Relaxed point defects in HfSi5N8 (Pnma)

Each is one defect in a periodic cell, named by the atoms that it adds and removes. Nearby atoms may have rearranged, and its site needn't be the most stable one. Unless it was free, the lattice is the bulk crystal's, which may come from another functional.

One N vacancy (Hf16N127Si80, charge +1), loosely relaxed in r2SCAN:
223
Lattice="7.7429 -5.9311 0 7.7429 5.9311 0 0 0 27.0735" pbc="T T T"
Si 9.885 -2.223 0.641
Si 2.144 0.742 0.635
Si 9.885 0.741 0.641
Si 9.885 3.707 0.641
N 5.818 -3.707 1.109
N 2.956 -0.741 1.138
N 5.807 -0.742 1.092
N 10.701 -0.74 1.143
N 13.56 -0.746 1.109
N 2.956 2.225 1.138
N 5.807 2.22 1.091
N 10.701 2.223 1.142
N 8.279 -5.188 1.309
N 8.273 -2.225 1.312
N 8.271 0.742 1.309
N 8.273 3.71 1.312
Si 7.428 -0.743 1.736
Si 7.428 2.227 1.735
Si 7.442 -3.713 1.759
Si 7.442 5.199 1.758
Si 4.4 -0.741 2.103
Si 12.145 -0.739 2.111
Si 4.401 2.225 2.104
Si 12.145 2.223 2.11
N 4.363 -2.223 3.059
N 12.105 -2.224 3.06
N 4.364 0.742 3.059
N 12.119 0.742 3.066
N 7.352 -3.716 3.499
N 7.281 -0.741 3.467
N 7.281 2.232 3.466
N 7.352 5.202 3.497
Si 7.319 -2.218 4.411
Si 7.306 0.746 4.397
Si 7.322 3.707 4.413
Si 7.461 -5.188 4.497
Si 4.344 -2.217 4.772
Si 12.084 -2.225 4.774
Si 4.34 0.745 4.775
Si 12.148 0.744 4.777
N 3.631 -0.73 5.404
N 11.452 -0.729 5.432
N 8.647 0.748 5.44
N 3.63 2.219 5.405
N 11.455 2.22 5.432
N 8.64 -2.265 5.483
N 5.939 -2.199 5.47
N 5.934 0.747 5.465
N 13.759 0.744 5.492
N 5.938 3.69 5.465
N 8.644 3.758 5.483
Hf 9.58 -0.724 6.413
Hf 9.579 2.22 6.413
Hf 9.596 -3.673 6.497
Hf 1.852 -0.764 6.496
Hf 5.701 -3.704 7.102
Hf 5.737 -0.729 7.109
Hf 13.444 -0.741 7.101
Hf 5.736 2.23 7.106
N 9.838 -2.247 8.041
N 9.837 0.749 8.046
N 9.84 3.744 8.043
N 7.573 -3.703 8.084
N 4.796 -2.207 8.089
N 12.536 -2.23 8.09
N 7.586 -0.735 8.103
N 2.064 0.749 8.051
N 4.775 0.749 8.068
N 12.539 0.744 8.095
N 7.584 2.231 8.103
N 7.573 5.202 8.087
Si 8.224 3.717 8.749
Si 8.207 -5.181 8.76
Si 8.225 -2.221 8.751
Si 8.241 0.749 8.755
Si 3.47 -2.212 9.135
Si 11.209 -2.223 9.136
Si 3.456 0.748 9.127
Si 11.2 0.748 9.128
N 3.391 -0.73 10.065
N 11.131 -0.738 10.062
N 3.391 2.226 10.066
N 11.132 2.234 10.062
N 8.218 -5.184 10.471
N 8.228 -2.221 10.465
N 8.23 0.748 10.469
N 8.229 3.717 10.463
Si 8.253 -3.701 11.427
Si 8.255 -0.735 11.424
Si 8.256 2.231 11.422
Si 8.253 5.196 11.427
Si 3.535 -0.734 11.797
Si 11.278 -0.737 11.794
Si 3.535 2.228 11.797
Si 11.278 2.231 11.794
N 4.379 -2.217 12.222
N 12.122 -2.219 12.222
N 4.38 0.748 12.227
N 12.121 0.747 12.22
N 6.805 -3.7 12.388
N 9.658 -3.704 12.442
N 1.916 -0.736 12.442
N 6.807 -0.735 12.386
N 9.659 -0.739 12.441
N 6.807 2.231 12.385
N 9.659 2.231 12.441
N 6.805 5.195 12.388
Si 5.993 -2.217 12.892
Si 5.995 0.748 12.892
Si 13.734 0.747 12.891
Si 5.993 3.712 12.892
Si 9.473 -3.706 14.176
Si 1.731 -0.739 14.175
Si 9.474 -0.74 14.175
Si 9.474 2.226 14.174
N 5.806 -2.22 14.611
N 5.807 0.745 14.611
N 13.548 0.745 14.611
N 5.806 3.71 14.611
N 8.655 -5.189 14.655
N 8.656 -2.223 14.655
N 8.656 0.743 14.653
N 8.656 3.708 14.654
N 3.352 -0.741 14.811
N 11.095 -0.742 14.811
N 3.352 2.224 14.811
N 11.095 2.225 14.811
Si 4.187 -2.224 15.277
Si 11.93 -2.224 15.277
Si 4.188 0.742 15.276
Si 11.929 0.742 15.276
Si 7.211 -5.189 15.641
Si 7.212 -2.223 15.641
Si 7.213 0.742 15.641
Si 7.213 3.708 15.641
N 7.246 -3.706 16.58
N 7.248 -0.741 16.58
N 7.248 2.225 16.58
N 7.246 5.19 16.579
N 4.315 -2.226 16.993
N 12.058 -2.227 16.993
N 4.316 0.739 16.993
N 12.058 0.739 16.992
Si 4.273 -0.744 17.948
Si 12.016 -0.744 17.947
Si 4.274 2.221 17.947
Si 12.015 2.221 17.947
Si 7.252 -3.709 18.31
Si 7.253 -0.744 18.31
Si 7.253 2.222 18.309
Si 7.252 5.188 18.309
N 7.92 -5.192 18.94
N 7.92 -2.226 18.94
N 7.92 0.739 18.941
N 7.92 3.705 18.941
N 5.653 -3.71 18.99
N 2.948 -0.746 18.997
N 5.654 -0.745 18.993
N 10.691 -0.747 18.997
N 13.397 -0.744 18.992
N 2.949 2.22 18.996
N 5.654 2.221 18.993
N 10.689 2.219 18.996
Hf 9.758 -2.229 19.976
Hf 2.015 0.739 19.975
Hf 9.759 0.737 19.976
Hf 9.759 3.701 19.975
Hf 5.889 -2.232 20.635
Hf 5.89 0.736 20.635
Hf 13.632 0.74 20.634
Hf 5.89 3.705 20.635
N 6.826 -3.711 21.611
N 9.53 -3.713 21.618
N 1.787 -0.747 21.616
N 6.824 -0.747 21.611
N 9.53 -0.748 21.618
N 6.825 2.221 21.61
N 9.53 2.219 21.618
N 6.825 5.187 21.611
N 4.05 -2.23 21.664
N 11.794 -2.229 21.664
N 4.052 0.736 21.664
N 11.795 0.736 21.663
Si 3.387 -0.747 22.298
Si 11.13 -0.746 22.298
Si 3.387 2.219 22.298
Si 11.13 2.218 22.298
Si 8.15 -3.712 22.663
Si 8.149 -0.747 22.663
Si 8.149 2.219 22.663
Si 8.149 5.185 22.662
N 8.194 -5.195 23.615
N 8.194 -2.229 23.616
N 8.194 0.736 23.615
N 8.194 3.702 23.615
N 3.394 -0.748 24.027
N 11.14 -0.745 24.028
N 3.394 2.221 24.027
N 11.139 2.218 24.028
Si 3.362 -2.231 24.969
Si 11.105 -2.227 24.968
Si 3.36 0.736 24.964
Si 11.107 0.737 24.97
Si 8.074 -5.194 25.333
Si 8.076 -2.229 25.333
Si 8.077 0.737 25.332
Si 8.075 3.703 25.333
N 7.242 -3.711 25.798
N 7.242 -0.746 25.799
N 7.243 2.219 25.798
N 7.242 5.185 25.798
N 4.803 -2.231 25.96
N 9.696 -2.225 25.994
N 12.546 -2.227 25.96
N 1.953 0.739 25.99
N 4.803 0.736 25.952
N 9.697 0.739 25.995
N 12.547 0.736 25.968
N 9.696 3.703 25.995
Si 5.627 -3.711 26.447
Si 5.621 -0.746 26.434
Si 13.37 -0.747 26.447
Si 5.622 2.219 26.433

One Si vacancy (Hf16N128Si79, charge -4), loosely relaxed in r2SCAN:
223
Lattice="7.7429 -5.9311 0 7.7429 5.9311 0 0 0 27.0735" pbc="T T T"
Si 9.892 -2.245 0.614
Si 2.137 0.742 0.561
Si 9.883 0.742 0.627
Si 9.892 3.729 0.614
N 5.806 -3.718 1.111
N 5.821 -0.799 1.131
N 13.548 -0.733 1.111
N 5.822 2.277 1.13
N 2.946 -0.747 1.179
N 10.687 -0.74 1.159
N 2.946 2.231 1.179
N 10.687 2.225 1.159
N 8.284 -2.234 1.331
N 8.274 0.743 1.325
N 8.283 3.719 1.33
N 8.283 -5.188 1.43
Si 7.433 -3.718 1.735
Si 7.427 -0.754 1.718
Si 7.427 2.238 1.719
Si 7.433 5.203 1.735
Si 4.402 -0.743 2.08
Si 12.139 -0.742 2.094
Si 4.403 2.227 2.08
Si 12.139 2.227 2.094
N 4.366 -2.23 3.079
N 12.109 -2.217 3.079
N 4.385 0.742 3.068
N 12.107 0.743 3.076
N 7.277 -3.693 3.493
N 7.318 -0.737 3.483
N 7.318 2.225 3.483
N 7.277 5.181 3.494
Si 7.349 -5.187 4.39
Si 7.349 -2.216 4.4
Si 7.358 0.744 4.394
Si 7.348 3.704 4.401
Si 4.385 -2.222 4.768
Si 12.128 -2.221 4.768
Si 4.391 0.744 4.759
Si 12.129 0.744 4.771
N 3.735 -0.737 5.449
N 3.735 2.225 5.448
N 8.68 -5.186 5.462
N 5.981 -2.216 5.491
N 8.679 -2.219 5.474
N 11.479 -0.738 5.456
N 5.987 0.744 5.484
N 8.682 0.745 5.474
N 13.726 0.745 5.488
N 11.479 2.227 5.456
N 5.981 3.705 5.492
N 8.679 3.71 5.474
Hf 9.622 -3.705 6.418
Hf 1.879 -0.736 6.419
Hf 9.622 -0.737 6.426
Hf 9.623 2.227 6.426
Hf 5.719 -3.701 7.09
Hf 5.72 -0.739 7.09
Hf 13.462 -0.737 7.09
Hf 5.719 2.226 7.09
N 7.565 -3.703 8.13
N 4.8 -2.22 8.101
N 9.835 -2.221 8.082
N 12.544 -2.221 8.1
N 7.567 -0.737 8.13
N 2.09 0.746 8.08
N 4.798 0.743 8.098
N 9.835 0.746 8.085
N 12.544 0.745 8.1
N 7.566 2.228 8.13
N 9.835 3.713 8.082
N 7.565 5.194 8.13
Si 8.234 -5.185 8.75
Si 8.235 -2.22 8.75
Si 8.235 0.746 8.751
Si 8.235 3.712 8.75
Si 3.467 -2.22 9.128
Si 11.21 -2.221 9.127
Si 3.465 0.745 9.126
Si 11.211 0.745 9.129
N 3.412 -0.737 10.081
N 11.156 -0.738 10.081
N 3.413 2.227 10.081
N 11.157 2.228 10.082
N 8.236 -5.186 10.482
N 8.237 -2.221 10.482
N 8.236 0.745 10.483
N 8.236 3.711 10.482
Si 8.269 -3.703 11.423
Si 8.27 -0.738 11.423
Si 8.269 2.228 11.423
Si 8.27 5.193 11.423
Si 3.551 -0.738 11.797
Si 11.294 -0.738 11.797
Si 3.551 2.227 11.797
Si 11.294 2.227 11.798
N 4.394 -2.221 12.237
N 12.137 -2.221 12.237
N 4.394 0.745 12.237
N 12.137 0.744 12.238
N 6.821 -3.703 12.395
N 9.673 -3.706 12.448
N 1.93 -0.74 12.448
N 6.822 -0.738 12.394
N 9.674 -0.74 12.448
N 6.821 2.228 12.394
N 9.673 2.226 12.448
N 6.822 5.193 12.395
Si 6.009 -2.221 12.9
Si 6.009 0.745 12.899
Si 13.752 0.745 12.9
Si 6.009 3.71 12.9
Si 9.491 -3.707 14.18
Si 1.748 -0.741 14.18
Si 9.491 -0.741 14.18
Si 9.491 2.224 14.18
N 5.825 -2.222 14.613
N 5.826 0.743 14.611
N 13.569 0.743 14.613
N 5.826 3.709 14.613
N 8.671 -5.19 14.657
N 8.671 -2.224 14.656
N 8.671 0.742 14.656
N 8.671 3.707 14.656
N 3.371 -0.742 14.803
N 11.114 -0.741 14.802
N 3.371 2.225 14.803
N 11.114 2.224 14.803
Si 4.206 -2.225 15.285
Si 11.949 -2.223 15.285
Si 4.206 0.741 15.282
Si 11.949 0.741 15.284
Si 7.228 -5.19 15.663
Si 7.227 -2.225 15.662
Si 7.228 0.741 15.661
Si 7.227 3.707 15.662
N 7.264 -3.707 16.583
N 7.265 -0.742 16.581
N 7.264 2.224 16.581
N 7.264 5.189 16.583
N 4.339 -2.23 16.98
N 12.081 -2.223 16.98
N 4.341 0.74 16.976
N 12.082 0.74 16.978
Si 4.28 -0.744 17.949
Si 12.017 -0.739 17.956
Si 4.277 2.223 17.952
Si 12.015 2.218 17.957
Si 7.26 -3.71 18.34
Si 7.263 -0.743 18.338
Si 7.261 2.222 18.338
Si 7.262 5.189 18.341
N 7.933 -5.192 18.927
N 7.928 -2.226 18.937
N 2.933 -0.75 18.934
N 10.67 -0.727 18.944
N 7.934 0.74 18.929
N 2.93 2.226 18.938
N 10.667 2.203 18.947
N 7.928 3.703 18.937
N 5.654 -3.714 18.979
N 5.658 -0.739 18.974
N 13.398 -0.74 18.978
N 5.656 2.216 18.974
Hf 9.802 -2.226 20
Hf 2.044 0.733 19.999
Hf 9.77 0.734 20.004
Hf 9.802 3.713 19.999
Hf 5.862 -2.228 20.645
Hf 5.861 3.705 20.645
Hf 5.829 0.739 20.666
Hf 13.581 0.737 20.676
N 3.971 -2.262 21.495
N 11.713 -2.195 21.496
N 6.784 -3.709 21.613
N 9.467 -3.711 21.551
N 1.723 -0.746 21.554
N 6.782 -0.737 21.615
N 9.482 -0.744 21.613
N 3.959 0.738 21.551
N 11.719 0.738 21.622
N 6.783 2.215 21.614
N 9.483 2.219 21.61
N 6.783 5.185 21.614
Si 3.344 -0.76 22.311
Si 11.093 -0.762 22.32
Si 3.344 2.234 22.312
Si 11.093 2.236 22.32
Si 8.134 -3.72 22.68
Si 8.107 -0.747 22.686
Si 8.109 2.224 22.685
Si 8.133 5.196 22.682
N 8.115 -5.193 23.6
N 8.144 -2.228 23.607
N 8.156 0.739 23.621
N 8.144 3.704 23.607
N 3.365 -0.933 23.891
N 3.364 2.409 23.893
N 11.146 -0.715 24.026
N 11.146 2.191 24.025
Si 11.112 -2.285 24.938
Si 3.369 -2.169 24.938
Si 11.109 0.739 24.97
Si 8.072 -2.24 25.348
Si 8.072 3.718 25.348
Si 8.102 -5.192 25.364
Si 8.043 0.739 25.363
N 7.195 -3.697 25.775
N 7.265 -0.766 25.822
N 7.265 2.244 25.822
N 7.195 5.175 25.775
N 4.781 -2.226 25.992
N 9.693 -2.201 25.987
N 12.524 -2.229 25.992
N 9.689 0.741 25.992
N 12.526 0.738 25.992
N 9.693 3.682 25.987
N 1.814 0.741 26.064
N 4.9 0.739 26.06
Si 5.603 -3.69 26.428
Si 13.345 -0.764 26.428
Si 5.593 -0.689 26.415
Si 5.593 2.166 26.415

One Si vacancy (Hf16N128Si79, charge -3, atomic moments summing to 0.7 μB), loosely relaxed in r2SCAN:
223
Lattice="7.7429 -5.9311 0 7.7429 5.9311 0 0 0 27.0735" pbc="T T T"
Si 9.893 -2.234 0.614
Si 2.199 0.743 0.646
Si 9.883 0.743 0.627
Si 9.892 3.72 0.614
N 5.809 -3.72 1.107
N 5.825 -0.799 1.128
N 13.552 -0.73 1.107
N 5.826 2.279 1.129
N 2.961 -0.749 1.184
N 10.692 -0.74 1.154
N 2.961 2.235 1.184
N 10.692 2.226 1.154
N 8.287 -2.231 1.322
N 8.277 0.743 1.321
N 8.286 3.717 1.321
N 8.301 -5.188 1.357
Si 7.436 -3.708 1.725
Si 7.432 -0.75 1.721
Si 7.432 2.235 1.721
Si 7.436 5.194 1.724
Si 4.423 -0.749 2.101
Si 12.142 -0.739 2.102
Si 4.424 2.235 2.101
Si 12.142 2.225 2.101
N 4.375 -2.232 3.081
N 12.118 -2.212 3.081
N 4.388 0.743 3.07
N 12.113 0.743 3.074
N 7.303 -3.702 3.475
N 7.323 -0.738 3.477
N 7.323 2.227 3.476
N 7.303 5.191 3.475
Si 7.36 -5.187 4.396
Si 7.362 -2.219 4.398
Si 7.368 0.744 4.396
Si 7.362 3.708 4.398
Si 4.394 -2.224 4.777
Si 12.137 -2.219 4.777
Si 4.399 0.744 4.77
Si 12.136 0.744 4.776
N 3.743 -0.738 5.448
N 3.743 2.226 5.448
N 8.691 -5.186 5.461
N 5.993 -2.221 5.484
N 8.691 -2.222 5.466
N 11.485 -0.737 5.455
N 5.997 0.745 5.48
N 8.693 0.745 5.47
N 13.735 0.744 5.481
N 11.484 2.226 5.455
N 5.993 3.71 5.483
N 8.691 3.711 5.466
Hf 9.628 -3.704 6.424
Hf 1.885 -0.738 6.425
Hf 9.626 -0.74 6.43
Hf 9.626 2.229 6.43
Hf 5.734 -3.705 7.097
Hf 5.735 -0.736 7.095
Hf 13.477 -0.738 7.097
Hf 5.735 2.227 7.095
N 7.581 -3.704 8.123
N 4.812 -2.22 8.095
N 9.847 -2.222 8.079
N 12.554 -2.222 8.095
N 7.582 -0.738 8.122
N 2.104 0.745 8.077
N 4.809 0.745 8.094
N 9.848 0.745 8.079
N 12.554 0.744 8.097
N 7.582 2.227 8.122
N 9.848 3.712 8.079
N 7.581 5.193 8.123
Si 8.247 -5.187 8.751
Si 8.247 -2.221 8.75
Si 8.247 0.745 8.751
Si 8.247 3.711 8.75
Si 3.479 -2.22 9.129
Si 11.221 -2.221 9.129
Si 3.477 0.745 9.128
Si 11.221 0.745 9.13
N 3.424 -0.738 10.079
N 11.166 -0.738 10.08
N 3.424 2.227 10.08
N 11.167 2.228 10.08
N 8.241 -5.187 10.479
N 8.242 -2.222 10.479
N 8.241 0.744 10.479
N 8.242 3.71 10.479
Si 8.272 -3.704 11.423
Si 8.272 -0.739 11.423
Si 8.272 2.227 11.423
Si 8.272 5.193 11.423
Si 3.555 -0.739 11.798
Si 11.298 -0.739 11.799
Si 3.555 2.227 11.799
Si 11.298 2.227 11.799
N 4.397 -2.221 12.237
N 12.14 -2.221 12.238
N 4.397 0.744 12.238
N 12.14 0.744 12.238
N 6.824 -3.704 12.394
N 9.676 -3.706 12.446
N 1.933 -0.741 12.446
N 6.825 -0.739 12.394
N 9.676 -0.741 12.446
N 6.824 2.227 12.394
N 9.676 2.225 12.446
N 6.825 5.192 12.394
Si 6.012 -2.222 12.901
Si 6.012 0.744 12.9
Si 13.755 0.744 12.901
Si 6.012 3.71 12.901
Si 9.492 -3.708 14.178
Si 1.749 -0.742 14.178
Si 9.492 -0.742 14.178
Si 9.492 2.224 14.178
N 5.827 -2.223 14.614
N 5.827 0.743 14.613
N 13.571 0.743 14.615
N 5.827 3.708 14.615
N 8.673 -5.191 14.657
N 8.672 -2.225 14.656
N 8.672 0.741 14.656
N 8.672 3.706 14.656
N 3.372 -0.743 14.803
N 11.114 -0.742 14.802
N 3.372 2.224 14.803
N 11.114 2.223 14.802
Si 4.206 -2.226 15.282
Si 11.949 -2.224 15.282
Si 4.207 0.741 15.28
Si 11.949 0.741 15.281
Si 7.23 -5.19 15.662
Si 7.229 -2.225 15.661
Si 7.229 0.741 15.66
Si 7.23 3.707 15.661
N 7.264 -3.707 16.586
N 7.264 -0.743 16.585
N 7.263 2.224 16.585
N 7.264 5.188 16.586
N 4.334 -2.23 16.981
N 12.077 -2.223 16.981
N 4.336 0.741 16.978
N 12.078 0.741 16.979
Si 4.278 -0.744 17.946
Si 4.276 2.223 17.948
Si 12.015 -0.739 17.951
Si 12.013 2.219 17.953
Si 7.257 -3.709 18.339
Si 7.258 -0.743 18.337
Si 7.257 2.222 18.337
Si 7.258 5.189 18.339
N 7.925 -5.191 18.938
N 7.923 -2.225 18.944
N 2.934 -0.75 18.941
N 7.929 0.74 18.933
N 2.932 2.228 18.945
N 7.923 3.704 18.944
N 5.649 -3.713 18.983
N 5.652 -0.74 18.979
N 10.672 -0.727 18.951
N 13.393 -0.739 18.981
N 5.651 2.218 18.981
N 10.67 2.204 18.954
Hf 9.792 -2.223 19.991
Hf 2.039 0.735 19.988
Hf 9.762 0.734 19.997
Hf 9.792 3.709 19.99
Hf 5.853 -2.226 20.643
Hf 5.853 3.709 20.643
Hf 5.82 0.736 20.663
Hf 13.577 0.737 20.667
N 3.97 -2.253 21.519
N 11.713 -2.203 21.52
N 6.773 -3.71 21.618
N 9.464 -3.71 21.553
N 1.721 -0.745 21.555
N 6.771 -0.738 21.616
N 9.478 -0.744 21.614
N 3.957 0.739 21.57
N 11.72 0.739 21.627
N 6.771 2.216 21.613
N 9.478 2.22 21.61
N 6.773 5.188 21.62
Si 3.334 -0.756 22.321
Si 11.087 -0.759 22.315
Si 3.332 2.231 22.322
Si 11.087 2.236 22.315
Si 8.128 -3.707 22.662
Si 8.099 -0.744 22.677
Si 8.1 2.22 22.674
Si 8.128 5.183 22.663
N 8.125 -5.193 23.592
N 8.132 -2.225 23.607
N 8.151 0.739 23.619
N 8.133 3.7 23.606
N 3.31 -0.907 23.917
N 3.309 2.386 23.918
N 11.136 -0.717 24.027
N 11.135 2.195 24.026
Si 11.096 -2.278 24.933
Si 3.353 -2.175 24.931
Si 11.096 0.739 24.962
Si 7.999 -5.193 25.302
Si 8.058 -2.229 25.341
Si 8.058 3.707 25.34
Si 8.037 0.739 25.354
N 7.18 -3.702 25.767
N 7.242 -0.758 25.816
N 7.242 2.236 25.816
N 7.18 5.179 25.766
N 4.765 -2.224 25.993
N 9.678 -2.21 25.99
N 12.509 -2.23 25.994
N 9.681 0.742 25.992
N 12.515 0.739 25.989
N 9.678 3.695 25.989
N 1.729 0.747 26.125
N 4.832 0.739 26.097
Si 5.58 -3.689 26.433
Si 13.324 -0.764 26.432
Si 5.574 -0.69 26.422
Si 5.574 2.167 26.422

One interstitial N atom (Hf16N129Si80, charge +1), loosely relaxed in r2SCAN:
225
Lattice="7.7429 -5.9311 0 7.7429 5.9311 0 0 0 27.0735" pbc="T T T"
Si 9.882 -2.217 0.631
Si 9.881 0.746 0.627
Si 2.138 0.75 0.626
Si 9.872 3.714 0.628
N 5.786 -3.698 1.065
N 2.942 -0.735 1.133
N 5.786 -0.74 1.065
N 10.694 -0.735 1.138
N 13.544 -0.733 1.085
N 2.95 2.232 1.138
N 5.801 2.225 1.085
N 10.686 2.232 1.132
N 8.263 -5.185 1.284
N 8.254 -2.218 1.273
N 8.263 0.748 1.283
N 8.259 3.713 1.295
Si 7.412 -3.708 1.679
Si 7.413 -0.729 1.679
Si 7.423 2.228 1.727
Si 7.423 5.197 1.727
Si 4.388 -0.731 2.095
Si 12.141 -0.738 2.108
Si 4.398 2.235 2.108
Si 12.131 2.228 2.095
N 4.372 -2.217 3.059
N 12.142 -2.217 3.064
N 4.366 0.746 3.056
N 12.11 0.751 3.056
N 7.239 -3.717 3.411
N 7.238 -0.722 3.411
N 7.309 2.218 3.46
N 7.31 5.206 3.46
Si 7.094 -2.22 4.242
Si 7.357 -5.176 4.403
Si 7.356 0.738 4.402
Si 7.329 3.712 4.384
Si 4.304 -2.217 4.786
N 9.691 -2.218 4.801
Si 12.098 -2.217 4.784
Si 4.39 0.724 4.773
Si 12.135 0.772 4.773
N 8.527 -2.218 5.298
N 3.678 -0.73 5.423
N 11.422 2.225 5.425
N 8.662 3.711 5.433
N 8.689 -5.089 5.46
N 5.919 -2.216 5.462
N 11.523 -0.692 5.473
N 8.687 0.648 5.462
N 5.989 0.721 5.466
N 13.734 0.776 5.467
N 3.771 2.191 5.468
N 5.972 3.711 5.458
Hf 1.819 -0.733 6.412
Hf 9.562 2.224 6.412
Hf 9.695 -3.714 6.547
Hf 9.696 -0.732 6.544
Hf 5.738 -3.7 7.115
Hf 5.738 -0.733 7.115
Hf 13.484 -0.738 7.084
Hf 5.744 2.231 7.085
N 9.862 3.713 8.044
N 7.603 -3.697 8.099
N 4.824 -2.217 8.094
N 9.837 -2.219 8.101
N 12.539 -2.219 8.066
N 7.604 -0.74 8.103
N 9.878 0.739 8.066
N 12.575 0.743 8.095
N 2.134 0.755 8.067
N 4.831 0.754 8.094
N 7.611 2.224 8.083
N 7.611 5.2 8.084
Si 8.264 3.712 8.743
Si 8.254 -5.184 8.754
Si 8.226 -2.219 8.782
Si 8.257 0.747 8.755
Si 3.482 -2.218 9.127
Si 3.507 0.743 9.148
Si 11.249 0.753 9.148
Si 11.243 -2.218 9.155
N 3.424 -0.739 10.073
N 11.18 -0.733 10.079
N 3.436 2.229 10.08
N 11.168 2.234 10.074
N 8.242 -5.183 10.469
N 8.231 -2.217 10.489
N 8.243 0.747 10.47
N 8.24 3.713 10.462
Si 8.265 -3.704 11.435
Si 8.266 -0.731 11.435
Si 8.267 2.233 11.423
Si 8.267 5.194 11.424
Si 3.551 -0.737 11.804
Si 11.295 -0.734 11.812
Si 3.552 2.23 11.812
Si 11.294 2.234 11.805
N 4.392 -2.217 12.24
N 12.133 -2.217 12.243
N 4.391 0.747 12.238
N 12.133 0.75 12.238
N 6.819 -3.702 12.397
N 9.671 -3.704 12.447
N 1.927 -0.738 12.442
N 6.819 -0.732 12.397
N 9.672 -0.735 12.448
N 6.821 2.232 12.39
N 9.67 2.231 12.443
N 6.82 5.197 12.391
Si 6.007 -2.217 12.899
Si 13.749 0.747 12.899
Si 6.006 0.75 12.899
Si 6.008 3.714 12.898
Si 9.483 -3.703 14.18
Si 1.74 -0.737 14.176
Si 9.483 -0.737 14.18
Si 9.483 2.228 14.176
N 5.817 -2.218 14.618
N 5.817 0.75 14.618
N 13.56 0.746 14.618
N 5.819 3.713 14.617
N 8.665 -5.186 14.659
N 8.665 -2.22 14.66
N 8.665 0.746 14.66
N 8.665 3.711 14.658
N 3.361 -0.737 14.813
N 11.105 -0.737 14.814
N 3.362 2.229 14.813
N 11.104 2.229 14.812
Si 4.195 -2.219 15.275
Si 11.94 -2.219 15.276
Si 4.195 0.746 15.276
Si 11.938 0.747 15.276
Si 7.222 -5.186 15.647
Si 7.222 -2.22 15.647
Si 7.222 0.746 15.647
Si 7.223 3.712 15.646
N 7.254 -3.703 16.586
N 7.254 -0.737 16.586
N 7.255 2.229 16.586
N 7.255 5.194 16.586
N 4.318 -2.219 16.992
N 12.063 -2.22 16.992
N 4.319 0.746 16.992
N 12.062 0.746 16.992
Si 4.269 -0.737 17.943
Si 12.012 -0.737 17.942
Si 4.269 2.229 17.942
Si 12.01 2.229 17.942
Si 7.245 -3.702 18.314
Si 7.245 -0.737 18.314
Si 7.245 2.229 18.313
Si 7.245 5.195 18.314
N 7.908 -5.185 18.95
N 7.908 -2.219 18.95
N 7.907 0.746 18.95
N 7.907 3.712 18.95
N 5.644 -3.702 18.991
N 2.939 -0.736 18.986
N 5.645 -0.738 18.993
N 10.682 -0.737 18.985
N 13.388 -0.736 18.993
N 2.939 2.23 18.985
N 5.645 2.228 18.992
N 10.681 2.228 18.985
Hf 9.752 -2.219 19.967
Hf 2.009 0.747 19.965
Hf 9.752 0.745 19.966
Hf 9.752 3.712 19.965
Hf 5.881 -2.223 20.632
Hf 5.881 0.747 20.632
Hf 13.623 0.751 20.631
Hf 5.881 3.711 20.632
N 6.811 -3.702 21.613
N 9.516 -3.702 21.605
N 4.035 -2.219 21.648
N 11.779 -2.219 21.646
N 1.772 -0.737 21.603
N 6.808 -0.738 21.612
N 9.515 -0.737 21.605
N 4.036 0.747 21.647
N 11.779 0.746 21.647
N 6.81 2.229 21.612
N 9.515 2.228 21.603
N 6.809 5.196 21.611
Si 3.372 -0.736 22.282
Si 11.116 -0.737 22.283
Si 3.373 2.23 22.284
Si 11.115 2.228 22.282
Si 8.141 -3.702 22.656
Si 8.139 -0.737 22.655
Si 8.14 2.228 22.655
Si 8.139 5.195 22.654
N 8.19 -5.186 23.607
N 8.19 -2.219 23.608
N 8.189 0.746 23.607
N 8.189 3.712 23.606
N 3.375 -0.735 24.01
N 11.124 -0.738 24.011
N 3.382 2.231 24.012
N 11.119 2.228 24.01
Si 3.342 -2.219 24.947
Si 3.347 0.748 24.949
Si 11.09 0.745 24.948
Si 11.094 -2.219 24.953
Si 8.066 -5.185 25.323
Si 8.068 -2.219 25.324
Si 8.066 0.747 25.323
Si 8.063 3.712 25.322
N 7.231 -3.702 25.787
N 7.231 -0.736 25.788
N 7.231 2.229 25.786
N 7.231 5.195 25.787
N 4.788 -2.219 25.927
N 12.535 -2.219 25.944
N 4.79 0.749 25.936
N 12.533 0.744 25.935
N 9.69 -2.217 25.985
N 9.688 0.745 25.982
N 1.945 0.75 25.982
N 9.684 3.713 25.982
Si 5.603 -3.702 26.407
Si 5.603 -0.737 26.407
Si 13.354 -0.736 26.425
Si 5.611 2.229 26.425
